Relaxed surfaces of TaAgCu2Te4 (P-42m)

Miller indices refer to the conventional cell with roughly a = 5.9 Å, c = 6.4 Å. A slab's termination, or an adsorbate's site, needn't be the most stable one. Unless it was free, the lattice is the bulk crystal's, which may come from another functional.

A (001) slab (4 Ag, 8 Cu, 4 Ta and 16 Te atoms), relaxed in r2SCAN+rVV10:
32
Lattice="8.3917 0 0 0 8.3917 0 0 0 27.4491" pbc="T T F"
Ag 0 0 7.71
Te 4.196 2.091 9.022
Te 4.196 6.3 9.022
Te 0 2.258 9.132
Te 0 6.134 9.132
Ta 0 0 10.621
Cu 2.143 2.091 10.578
Cu 6.249 2.091 10.578
Ta 4.196 4.196 10.585
Cu 2.143 6.3 10.578
Cu 6.249 6.3 10.578
Te 2.215 0 12.077
Te 6.176 0 12.077
Te 1.977 4.196 12.08
Te 6.415 4.196 12.08
Ag 0 0 13.725
Ag 4.196 4.196 13.724
Te 4.196 1.981 15.372
Te 0 2.219 15.369
Te 0 6.172 15.369
Te 4.196 6.411 15.372
Ta 4.196 4.196 16.828
Ta 0 0 16.864
Cu 2.104 2.053 16.871
Cu 6.287 2.053 16.871
Cu 2.104 6.339 16.871
Cu 6.287 6.339 16.871
Te 1.938 4.196 18.317
Te 6.454 4.196 18.317
Te 2.104 0 18.427
Te 6.287 0 18.427
Ag 4.196 4.196 19.739

A (001) slab (2 Ag, 4 Cu, 2 Ta and 8 Te atoms), relaxed in r2SCAN+rVV10 with the first 8 atoms held:
16
Lattice="5.9338 0 0 0 5.9338 0 0 0 25.8031" pbc="T T F"
Te 1.562 1.562 10.432
Te 4.371 4.371 10.432
Ag 0 0 12.078
Te 4.371 1.562 13.725
Te 1.562 4.371 13.725
Ta 0 0 15.216
Cu 2.967 0 15.216
Cu 0 2.967 15.216
Te 4.453 1.481 7.387
Te 1.481 4.453 7.387
Ta 0 0 8.943
Cu 2.967 0 8.904
Cu 0 2.967 8.904
Te 1.6 1.6 16.724
Te 4.334 4.334 16.724
Ag 0 0 18.144

A (100) slab (6 Ag, 12 Cu, 6 Ta and 24 Te atoms), relaxed in r2SCAN+rVV10:
48
Lattice="8.636 0 0 0.4817 8.6225 0 0 0 32.7014" pbc="T T F"
Cu 0 0 7.833
Te 4.585 2.213 8.79
Te 4.532 6.409 8.79
Te 8.636 2.217 8.89
Te 0.482 6.405 8.89
Ag 2.349 2.11 10.387
Cu 6.555 2.144 10.436
Ta 4.559 4.311 10.374
Cu 2.563 6.479 10.436
Ag 6.768 6.513 10.387
Ta 0 0 10.473
Te 6.473 0.111 12.006
Te 6.722 4.225 11.957
Te 2.395 4.398 11.957
Te 2.645 8.512 12.006
Cu 0 0 13.399
Cu 4.559 4.311 13.357
Te 4.55 2.155 14.777
Te 8.644 2.161 14.799
Te 0.473 6.461 14.799
Te 4.567 6.467 14.777
Ta 4.559 4.311 16.34
Ta 0 0 16.361
Ag 2.287 2.148 16.351
Cu 6.59 2.149 16.351
Cu 2.528 6.474 16.351
Ag 6.831 6.475 16.351
Te 6.483 0.112 17.924
Te 6.717 4.199 17.903
Te 2.401 4.423 17.903
Te 2.635 8.511 17.924
Cu 0 0 19.344
Cu 4.559 4.311 19.302
Te 4.549 2.145 20.695
Te 8.67 2.165 20.745
Te 0.448 6.458 20.745
Te 4.569 6.478 20.695
Ta 4.559 4.311 22.228
Ta 0 0 22.328
Ag 2.322 2.083 22.314
Cu 6.583 2.114 22.265
Cu 2.535 6.509 22.265
Ag 6.796 6.539 22.314
Te 6.773 4.188 23.811
Te 2.345 4.435 23.811
Te 6.543 0.144 23.911
Te 2.575 8.479 23.911
Cu 4.559 4.311 24.868

A (102) slab (4 Ag, 8 Cu, 4 Ta and 16 Te atoms), relaxed in r2SCAN+rVV10 with the first 16 atoms held:
32
Lattice="5.9338 0 0 0 13.4243 0 0 0 28.0426" pbc="T T F"
Te 1.562 10.427 11.547
Te 4.371 3.787 11.684
Ta 0 5.866 12.272
Cu 2.967 5.866 12.272
Ag 0 12.578 12.272
Te 4.371 7.944 12.86
Te 1.562 1.304 12.997
Cu 0 3.243 13.659
Te 1.562 5.181 14.321
Te 4.371 11.966 14.458
Ta 0 0.62 15.046
Cu 2.967 0.62 15.046
Ag 0 7.332 15.046
Te 4.371 2.698 15.634
Te 1.562 9.483 15.77
Cu 0 11.421 16.432
Te 1.501 11.677 7.415
Cu 0.123 0.038 8.407
Te 4.435 9.069 8.836
Cu 2.96 11.102 9.478
Ta 5.903 11.1 9.527
Te 4.293 13.248 10.13
Te 1.483 6.434 10.206
Cu 0.004 8.464 10.86
Te 1.616 13.315 17.117
Te 4.412 6.712 17.273
Ag 0.079 2.018 17.619
Ta 0.011 8.752 17.81
Cu 2.975 8.783 17.821
Te 4.366 10.896 18.42
Te 1.578 7.943 19.823
Ag 0.253 10.212 20.276
